Relaxed structures: In0.625Al0.375P/In0.3125Al0.6875P on In0.3125Al0.6875P(001)

Each layer is strained to the substrate's lattice, and an alloy is one quasirandom cell.

Bulk In0.625Al0.375P, strained in its (001) plane (In0.625Al0.375P), relaxed in r2SCAN+rVV10:
{"group": "Pm", "cell": {"a": 7.913, "b": 7.913, "c": 11.706, "beta": 90.0}, "sites": [["Al", "1a", 0.5046, 0, 0.5676], ["Al", "1b", 0.5036, 0.5, 0.0579], ["Al", "1b", 0.5039, 0.5, 0.567], ["Al", "1b", 0.9952, 0.5, 0.5666], ["Al", "2c", 0.7456, 0.254, 0.8083], ["In", "1a", 0.5036, 0, 0.0577], ["In", "1a", 0.9942, 0, 0.5673], ["In", "1a", 0.9966, 0, 0.0576], ["In", "1b", 0.9965, 0.5, 0.0577], ["In", "2c", 0.2546, 0.2547, 0.8081], ["In", "2c", 0.2549, 0.2546, 0.3169], ["In", "2c", 0.7457, 0.2547, 0.3173], ["P", "1a", 0.25, 0, 0.1877], ["P", "1a", 0.2632, 0, 0.6819], ["P", "1a", 0.7352, 0, 0.6973], ["P", "1a", 0.7503, 0, 0.1916], ["P", "1b", 0.2496, 0.5, 0.6721], ["P", "1b", 0.2637, 0.5, 0.1777], ["P", "1b", 0.736, 0.5, 0.1815], ["P", "1b", 0.7493, 0.5, 0.6877], ["P", "2c", 0.5018, 0.25, 0.4552], ["P", "2c", 0.5128, 0.2639, 0.9351], ["P", "2c", 0.9878, 0.25, 0.925], ["P", "2c", 0.9989, 0.2639, 0.4455]]}

A superlattice of the two layers (22 Al, 26 In and 48 P atoms), relaxed in r2SCAN:
96
Lattice="7.9125 0 0 0 7.9125 0 0 0 34.3151" pbc="T T T"
In 0.037 7.887 0.723
In 0.036 3.977 0.779
Al 3.922 3.974 0.75
In 3.922 7.89 0.771
P 5.821 3.958 2.123
P 2.098 3.98 2.219
P 5.949 7.91 2.233
P 1.965 7.896 2.327
In 5.901 2.013 3.712
In 5.9 5.899 3.717
In 2.017 2.014 3.789
In 2.017 5.903 3.83
P 7.882 2.091 5.242
P 7.872 5.824 5.256
P 3.996 1.977 5.355
P 4.005 5.936 5.371
Al 4.003 0.004 6.663
In 7.854 0.004 6.657
Al 4 3.953 6.657
Al 7.864 3.953 6.653
P 1.975 3.956 7.863
P 2.082 0 7.975
P 5.932 3.954 8.061
P 5.816 0.001 8.173
In 2.014 2.014 9.448
Al 5.904 2.009 9.447
In 2.014 5.898 9.448
Al 5.904 5.903 9.448
P 7.812 1.967 10.802
P 7.812 5.945 10.807
P 4.066 2.094 10.911
P 4.064 5.819 10.916
In 3.998 0.004 12.319
Al 3.999 3.954 12.344
In 7.866 3.953 12.327
In 7.865 0.003 12.366
P 2.075 3.944 13.688
P 1.997 0.012 13.819
P 5.83 3.954 13.801
P 5.907 0.002 13.93
In 2.022 2.023 15.319
In 2.02 5.891 15.276
In 5.889 2.021 15.4
In 5.887 5.892 15.394
P 0.025 2.001 16.83
P 0.04 5.909 16.794
P 3.905 5.823 16.935
P 3.927 2.089 16.97
In 0.044 7.895 18.313
In 0.041 3.97 18.366
Al 3.919 3.973 18.376
In 3.916 7.899 18.353
P 5.841 4.052 19.733
P 5.948 7.821 19.801
P 1.968 0.005 19.94
P 2.075 3.954 19.871
Al 1.99 1.991 21.222
In 5.924 1.995 21.188
Al 1.991 5.923 21.209
Al 5.924 5.921 21.152
P 3.983 5.936 22.512
P 7.889 5.921 22.495
P 0.089 1.985 22.62
P 3.867 1.978 22.639
Al 3.965 3.99 23.874
Al 7.905 3.987 23.872
Al 3.965 7.879 23.876
Al 7.905 7.877 23.874
P 1.978 4.069 25.137
P 5.936 3.956 25.21
P 1.988 7.802 25.156
P 5.923 7.912 25.228
In 1.995 1.989 26.554
Al 5.921 1.989 26.561
Al 1.991 5.924 26.555
Al 5.923 5.923 26.551
P 0.009 5.946 27.818
P 7.813 1.963 27.936
P 3.948 5.838 27.886
P 4.059 2.073 28.004
In 0.004 3.992 29.392
Al 3.96 3.992 29.37
In 0.004 7.872 29.436
In 3.958 7.876 29.379
P 2.088 3.96 30.828
P 5.829 4.082 30.787
P 5.911 7.8 30.928
P 2.008 0 30.966
Al 2.019 2.017 32.212
In 5.894 2.025 32.237
Al 2.016 5.898 32.213
Al 5.896 5.896 32.266
P 0.015 5.904 33.479
P 0.113 2.001 33.563
P 3.938 5.835 33.61
P 3.84 2.074 33.691
